Relaxed crystal structures

Zr7Ta8MoC16 (P-1), relaxed in r2SCAN:
{"group": "P-1", "cell": {"a": 7.215, "b": 7.217, "c": 8.507, "alpha": 75.35, "beta": 65.06, "gamma": 72.26}, "sites": [["Zr", "1a", 0, 0, 0], ["Zr", "2i", 0.1284, 0.8719, 0.6232], ["Zr", "2i", 0.2512, 0.7468, 0.2524], ["Zr", "2i", 0.3763, 0.6242, 0.8715], ["Ta", "2i", 0.0659, 0.4391, 0.8098], ["Ta", "2i", 0.1889, 0.3142, 0.4396], ["Ta", "2i", 0.3131, 0.1879, 0.0621], ["Ta", "2i", 0.4381, 0.0659, 0.6849], ["Mo", "1h", 0.5, 0.5, 0.5], ["C", "2i", 0.025, 0.7116, 0.9093], ["C", "2i", 0.102, 0.1632, 0.714], ["C", "2i", 0.152, 0.5861, 0.5351], ["C", "2i", 0.2272, 0.0377, 0.338], ["C", "2i", 0.2739, 0.4628, 0.1604], ["C", "2i", 0.3514, 0.9121, 0.9649], ["C", "2i", 0.3996, 0.337, 0.7817], ["C", "2i", 0.4792, 0.7852, 0.5882]]}

Zr7TiTa8C16 (P-1), relaxed in r2SCAN:
{"group": "P-1", "cell": {"a": 7.214, "b": 7.215, "c": 8.511, "alpha": 75.35, "beta": 65.09, "gamma": 72.3}, "sites": [["Zr", "1a", 0, 0, 0], ["Zr", "2i", 0.1276, 0.8732, 0.6236], ["Zr", "2i", 0.2508, 0.7483, 0.2515], ["Zr", "2i", 0.3757, 0.6241, 0.8729], ["Ta", "2i", 0.0646, 0.4381, 0.8104], ["Ta", "2i", 0.1895, 0.3133, 0.4383], ["Ta", "2i", 0.3125, 0.1875, 0.0633], ["Ta", "2i", 0.4371, 0.0655, 0.6865], ["Ti", "1h", 0.5, 0.5, 0.5], ["C", "2i", 0.0236, 0.712, 0.9101], ["C", "2i", 0.1019, 0.1627, 0.7141], ["C", "2i", 0.1565, 0.5848, 0.5346], ["C", "2i", 0.2269, 0.0382, 0.3389], ["C", "2i", 0.2735, 0.4623, 0.1606], ["C", "2i", 0.3518, 0.9127, 0.9644], ["C", "2i", 0.4008, 0.34, 0.7785], ["C", "2i", 0.4782, 0.7812, 0.587]]}

Zr7Ta8CrC16 (P-1), relaxed in r2SCAN:
{"group": "P-1", "cell": {"a": 7.213, "b": 7.214, "c": 8.504, "alpha": 75.36, "beta": 65.13, "gamma": 72.23}, "sites": [["Zr", "1a", 0, 0, 0], ["Zr", "2i", 0.1299, 0.8728, 0.622], ["Zr", "2i", 0.2507, 0.7466, 0.2523], ["Zr", "2i", 0.3756, 0.6229, 0.872], ["Ta", "2i", 0.0638, 0.4386, 0.8098], ["Ta", "2i", 0.1937, 0.3125, 0.4393], ["Ta", "2i", 0.3114, 0.1861, 0.0687], ["Ta", "2i", 0.4351, 0.0709, 0.6883], ["Cr", "1h", 0.5, 0.5, 0.5], ["C", "2i", 0.0237, 0.7118, 0.9096], ["C", "2i", 0.1014, 0.162, 0.7144], ["C", "2i", 0.1568, 0.5835, 0.5351], ["C", "2i", 0.2272, 0.038, 0.3385], ["C", "2i", 0.274, 0.462, 0.1605], ["C", "2i", 0.3517, 0.913, 0.9641], ["C", "2i", 0.4003, 0.3398, 0.7776], ["C", "2i", 0.4798, 0.78, 0.5858]]}

Zr7Ta8CrC16 (P-1), relaxed in PBEsol:
{"group": "P-1", "cell": {"a": 7.157, "b": 7.159, "c": 8.438, "alpha": 65.11, "beta": 75.36, "gamma": 72.22}, "sites": [["Zr", "1a", 0, 0, 0], ["Zr", "2i", 0.1277, 0.8707, 0.3773], ["Zr", "2i", 0.2527, 0.7488, 0.7476], ["Zr", "2i", 0.3768, 0.6239, 0.1283], ["Ta", "2i", 0.0675, 0.4364, 0.6867], ["Ta", "2i", 0.1871, 0.3121, 0.0651], ["Ta", "2i", 0.3134, 0.1907, 0.4389], ["Ta", "2i", 0.438, 0.0642, 0.8101], ["Cr", "1h", 0.5, 0.5, 0.5], ["C", "2i", 0.0382, 0.2267, 0.3385], ["C", "2i", 0.0879, 0.6487, 0.0355], ["C", "2i", 0.1619, 0.1008, 0.7144], ["C", "2i", 0.221, 0.5204, 0.4139], ["C", "2i", 0.2882, 0.9755, 0.0904], ["C", "2i", 0.34, 0.4012, 0.7762], ["C", "2i", 0.416, 0.8416, 0.4654], ["C", "2i", 0.463, 0.274, 0.1602]]}

MgZr7Ta8C16 (P-1), relaxed in r2SCAN:
{"group": "P-1", "cell": {"a": 7.235, "b": 7.237, "c": 8.522, "alpha": 75.39, "beta": 65.14, "gamma": 72.13}, "sites": [["Mg", "1a", 0, 0, 0], ["Zr", "1h", 0.5, 0.5, 0.5], ["Zr", "2i", 0.1248, 0.8759, 0.6274], ["Zr", "2i", 0.2489, 0.7536, 0.2478], ["Zr", "2i", 0.3717, 0.6268, 0.8772], ["Ta", "2i", 0.0633, 0.4306, 0.813], ["Ta", "2i", 0.1882, 0.314, 0.4329], ["Ta", "2i", 0.3071, 0.1872, 0.0606], ["Ta", "2i", 0.4352, 0.0613, 0.6904], ["C", "2i", 0.0224, 0.7112, 0.9113], ["C", "2i", 0.1033, 0.1638, 0.7132], ["C", "2i", 0.1487, 0.5873, 0.5352], ["C", "2i", 0.2255, 0.0381, 0.3395], ["C", "2i", 0.273, 0.4634, 0.1605], ["C", "2i", 0.3529, 0.9139, 0.9638], ["C", "2i", 0.3987, 0.3374, 0.7855], ["C", "2i", 0.4758, 0.7879, 0.5907]]}

SrZr7Ta8C16 (P-1), relaxed in r2SCAN:
{"group": "P-1", "cell": {"a": 7.306, "b": 7.307, "c": 8.592, "alpha": 75.4, "beta": 65.18, "gamma": 72.01}, "sites": [["Sr", "1a", 0, 0, 0], ["Zr", "1h", 0.5, 0.5, 0.5], ["Zr", "2i", 0.1261, 0.8741, 0.6236], ["Zr", "2i", 0.2507, 0.7508, 0.2504], ["Zr", "2i", 0.3765, 0.6239, 0.8745], ["Ta", "2i", 0.0637, 0.4358, 0.8106], ["Ta", "2i", 0.1882, 0.3143, 0.4342], ["Ta", "2i", 0.3103, 0.1895, 0.0617], ["Ta", "2i", 0.4396, 0.0619, 0.6864], ["C", "2i", 0.0251, 0.6978, 0.9058], ["C", "2i", 0.1096, 0.17, 0.6989], ["C", "2i", 0.1493, 0.5877, 0.5345], ["C", "2i", 0.2251, 0.0382, 0.3396], ["C", "2i", 0.2737, 0.4648, 0.1592], ["C", "2i", 0.3694, 0.9095, 0.9611], ["C", "2i", 0.3995, 0.337, 0.7847], ["C", "2i", 0.4754, 0.7878, 0.5908]]}

Zr7Ta8CuC16 (P-1), relaxed in r2SCAN:
{"group": "P-1", "cell": {"a": 7.235, "b": 7.233, "c": 8.513, "alpha": 75.47, "beta": 65.21, "gamma": 72.05}, "sites": [["Cu", "1a", 0, 0, 0], ["Zr", "1h", 0.5, 0.5, 0.5], ["Zr", "2i", 0.1247, 0.8756, 0.6292], ["Zr", "2i", 0.2479, 0.7556, 0.2462], ["Zr", "2i", 0.3704, 0.6295, 0.8781], ["Ta", "2i", 0.0637, 0.4266, 0.8132], ["Ta", "2i", 0.1879, 0.3154, 0.4307], ["Ta", "2i", 0.3033, 0.1865, 0.059], ["Ta", "2i", 0.4353, 0.0604, 0.6908], ["C", "2i", 0.0214, 0.7097, 0.9115], ["C", "2i", 0.1059, 0.1667, 0.7093], ["C", "2i", 0.1492, 0.5884, 0.5343], ["C", "2i", 0.2245, 0.0385, 0.3386], ["C", "2i", 0.2722, 0.4652, 0.1607], ["C", "2i", 0.3563, 0.9136, 0.9627], ["C", "2i", 0.3987, 0.3367, 0.7856], ["C", "2i", 0.4744, 0.7883, 0.5923]]}

Zr7Ta8GaC16 (P-1), relaxed in r2SCAN:
{"group": "P-1", "cell": {"a": 7.229, "b": 7.231, "c": 8.51, "alpha": 75.39, "beta": 65.18, "gamma": 72.09}, "sites": [["Ga", "1a", 0, 0, 0], ["Zr", "1h", 0.5, 0.5, 0.5], ["Zr", "2i", 0.1244, 0.8773, 0.6275], ["Zr", "2i", 0.2488, 0.7531, 0.2479], ["Zr", "2i", 0.3705, 0.6272, 0.8776], ["Ta", "2i", 0.0657, 0.4316, 0.8101], ["Ta", "2i", 0.1886, 0.3138, 0.4317], ["Ta", "2i", 0.3074, 0.1892, 0.0612], ["Ta", "2i", 0.4386, 0.0622, 0.6887], ["C", "2i", 0.0202, 0.7162, 0.9136], ["C", "2i", 0.1017, 0.1619, 0.719], ["C", "2i", 0.1483, 0.5874, 0.5358], ["C", "2i", 0.2257, 0.0383, 0.3393], ["C", "2i", 0.2727, 0.4627, 0.1609], ["C", "2i", 0.3472, 0.9164, 0.9638], ["C", "2i", 0.3993, 0.3383, 0.7853], ["C", "2i", 0.4762, 0.7882, 0.5906]]}

Zr7Ta8ReC16 (P-1), relaxed in PBEsol:
{"group": "P-1", "cell": {"a": 7.159, "b": 7.16, "c": 8.443, "alpha": 75.38, "beta": 65.07, "gamma": 72.27}, "sites": [["Zr", "1a", 0, 0, 0], ["Zr", "2i", 0.1293, 0.8721, 0.6229], ["Zr", "2i", 0.2512, 0.747, 0.2524], ["Zr", "2i", 0.3764, 0.6234, 0.8713], ["Ta", "2i", 0.0649, 0.4382, 0.8102], ["Ta", "2i", 0.1883, 0.3138, 0.4392], ["Ta", "2i", 0.3126, 0.188, 0.063], ["Ta", "2i", 0.4374, 0.0652, 0.6858], ["Re", "1h", 0.5, 0.5, 0.5], ["C", "2i", 0.0255, 0.7114, 0.9093], ["C", "2i", 0.1009, 0.1624, 0.7144], ["C", "2i", 0.1548, 0.5854, 0.5347], ["C", "2i", 0.2268, 0.0383, 0.3377], ["C", "2i", 0.2738, 0.4635, 0.1602], ["C", "2i", 0.3511, 0.9117, 0.9648], ["C", "2i", 0.4006, 0.3377, 0.7788], ["C", "2i", 0.48, 0.7824, 0.5874]]}

CaZr7Ta8C16 (P-1), relaxed in r2SCAN:
{"group": "P-1", "cell": {"a": 7.27, "b": 7.272, "c": 8.558, "alpha": 75.4, "beta": 65.15, "gamma": 72.09}, "sites": [["Ca", "1a", 0, 0, 0], ["Zr", "1h", 0.5, 0.5, 0.5], ["Zr", "2i", 0.1255, 0.8748, 0.6254], ["Zr", "2i", 0.2499, 0.7521, 0.2492], ["Zr", "2i", 0.3744, 0.6252, 0.8757], ["Ta", "2i", 0.0631, 0.4336, 0.8123], ["Ta", "2i", 0.1881, 0.314, 0.4341], ["Ta", "2i", 0.3092, 0.188, 0.0612], ["Ta", "2i", 0.437, 0.0617, 0.6884], ["C", "2i", 0.024, 0.7039, 0.9084], ["C", "2i", 0.1063, 0.1671, 0.7056], ["C", "2i", 0.149, 0.5875, 0.5348], ["C", "2i", 0.2254, 0.0381, 0.3396], ["C", "2i", 0.2735, 0.4639, 0.1598], ["C", "2i", 0.3616, 0.9115, 0.9627], ["C", "2i", 0.399, 0.3372, 0.7851], ["C", "2i", 0.4757, 0.7878, 0.5906]]}

Zr7Ta8VC16 (P-1), relaxed in r2SCAN:
{"group": "P-1", "cell": {"a": 7.211, "b": 7.213, "c": 8.504, "alpha": 75.37, "beta": 65.1, "gamma": 72.25}, "sites": [["Zr", "1a", 0, 0, 0], ["Zr", "2i", 0.129, 0.8723, 0.6226], ["Zr", "2i", 0.2514, 0.7465, 0.2524], ["Zr", "2i", 0.3759, 0.624, 0.8716], ["Ta", "2i", 0.0658, 0.4389, 0.8093], ["Ta", "2i", 0.1912, 0.3136, 0.4395], ["Ta", "2i", 0.3124, 0.187, 0.0647], ["Ta", "2i", 0.4371, 0.0682, 0.6859], ["V", "1h", 0.5, 0.5, 0.5], ["C", "2i", 0.0244, 0.7117, 0.9094], ["C", "2i", 0.1017, 0.1628, 0.7142], ["C", "2i", 0.1547, 0.5846, 0.535], ["C", "2i", 0.2272, 0.0378, 0.3384], ["C", "2i", 0.2739, 0.4624, 0.1605], ["C", "2i", 0.3515, 0.9125, 0.9647], ["C", "2i", 0.3999, 0.3386, 0.7798], ["C", "2i", 0.4791, 0.7826, 0.587]]}

Zr7Ta8VC16 (P-1), no spin, relaxed in r2SCAN:
{"group": "P-1", "cell": {"a": 7.202, "b": 7.205, "c": 8.497, "alpha": 75.36, "beta": 65.09, "gamma": 72.29}, "sites": [["Zr", "1a", 0, 0, 0], ["Zr", "2i", 0.1285, 0.8719, 0.6232], ["Zr", "2i", 0.2515, 0.747, 0.2525], ["Zr", "2i", 0.3762, 0.624, 0.8716], ["Ta", "2i", 0.066, 0.4386, 0.8094], ["Ta", "2i", 0.1893, 0.3141, 0.4392], ["Ta", "2i", 0.3129, 0.1878, 0.0626], ["Ta", "2i", 0.4377, 0.0665, 0.6852], ["V", "1h", 0.5, 0.5, 0.5], ["C", "2i", 0.0245, 0.7118, 0.9095], ["C", "2i", 0.1021, 0.1629, 0.7138], ["C", "2i", 0.1579, 0.5845, 0.5345], ["C", "2i", 0.2272, 0.038, 0.3383], ["C", "2i", 0.2737, 0.4626, 0.1606], ["C", "2i", 0.3516, 0.9124, 0.9646], ["C", "2i", 0.4011, 0.3397, 0.7774], ["C", "2i", 0.4792, 0.7803, 0.5866]]}

Zr7Ta8ZnC16 (P-1), relaxed in r2SCAN:
{"group": "P-1", "cell": {"a": 7.235, "b": 7.236, "c": 8.516, "alpha": 75.41, "beta": 65.17, "gamma": 72.07}, "sites": [["Zr", "1a", 0, 0, 0], ["Zr", "2i", 0.1294, 0.8722, 0.6223], ["Zr", "2i", 0.2515, 0.7456, 0.2528], ["Zr", "2i", 0.3754, 0.6237, 0.8717], ["Ta", "2i", 0.0639, 0.4388, 0.8099], ["Ta", "2i", 0.1941, 0.3124, 0.4399], ["Ta", "2i", 0.3117, 0.1854, 0.0685], ["Ta", "2i", 0.4359, 0.0707, 0.6878], ["Zn", "1h", 0.5, 0.5, 0.5], ["C", "2i", 0.0247, 0.7118, 0.9088], ["C", "2i", 0.1011, 0.1626, 0.7145], ["C", "2i", 0.1463, 0.5857, 0.5366], ["C", "2i", 0.2273, 0.0361, 0.3394], ["C", "2i", 0.2748, 0.4618, 0.1607], ["C", "2i", 0.3512, 0.9124, 0.9649], ["C", "2i", 0.3958, 0.3354, 0.7875], ["C", "2i", 0.4783, 0.7891, 0.5883]]}

Zr7Ta8WC16 (P-1), relaxed in r2SCAN:
{"group": "P-1", "cell": {"a": 7.209, "b": 7.21, "c": 8.507, "alpha": 75.35, "beta": 65.06, "gamma": 72.31}, "sites": [["Zr", "1a", 0, 0, 0], ["Zr", "2i", 0.1273, 0.8729, 0.624], ["Zr", "2i", 0.2509, 0.748, 0.2518], ["Zr", "2i", 0.3761, 0.6241, 0.8725], ["Ta", "2i", 0.0649, 0.4382, 0.8106], ["Ta", "2i", 0.1869, 0.314, 0.4387], ["Ta", "2i", 0.3131, 0.1885, 0.0611], ["Ta", "2i", 0.4383, 0.0635, 0.6853], ["W", "1h", 0.5, 0.5, 0.5], ["C", "2i", 0.0247, 0.7116, 0.9098], ["C", "2i", 0.1019, 0.163, 0.7139], ["C", "2i", 0.1565, 0.5854, 0.5345], ["C", "2i", 0.227, 0.0384, 0.3381], ["C", "2i", 0.2735, 0.463, 0.1604], ["C", "2i", 0.3516, 0.9123, 0.9646], ["C", "2i", 0.4012, 0.3388, 0.7782], ["C", "2i", 0.4792, 0.7812, 0.5873]]}

Zr7Ta9C16 (P-1), relaxed in r2SCAN:
{"group": "P-1", "cell": {"a": 7.218, "b": 7.219, "c": 8.522, "alpha": 75.36, "beta": 65.05, "gamma": 72.36}, "sites": [["Zr", "1a", 0, 0, 0], ["Zr", "2i", 0.1257, 0.8741, 0.6249], ["Zr", "2i", 0.2506, 0.7498, 0.2507], ["Zr", "2i", 0.3756, 0.6246, 0.8741], ["Ta", "2i", 0.0635, 0.4374, 0.8117], ["Ta", "2i", 0.1866, 0.3133, 0.4377], ["Ta", "2i", 0.313, 0.1882, 0.0611], ["Ta", "2i", 0.438, 0.0619, 0.6864], ["Ta", "1h", 0.5, 0.5, 0.5], ["C", "2i", 0.0237, 0.7118, 0.9104], ["C", "2i", 0.1019, 0.163, 0.714], ["C", "2i", 0.1562, 0.5856, 0.5344], ["C", "2i", 0.2268, 0.0384, 0.3389], ["C", "2i", 0.2732, 0.4626, 0.1605], ["C", "2i", 0.3517, 0.9127, 0.9643], ["C", "2i", 0.4012, 0.3398, 0.7787], ["C", "2i", 0.4779, 0.7814, 0.5877]]}
